Relaxed crystal structures

LaZn2PN4 (P3121), relaxed in HSE06:
{"group": "P3_121", "cell": {"a": 5.137, "c": 12.666}, "sites": [["La", "3a", 0.4275, 0, "1/3"], ["P", "3b", 0.2776, 0, "5/6"], ["Zn", "6c", 0.9246, 0.3192, 0.9117], ["N", "6c", 0.4837, 0.0293, 0.9376], ["N", "6c", 0.2399, 0.3016, 0.8266]]}
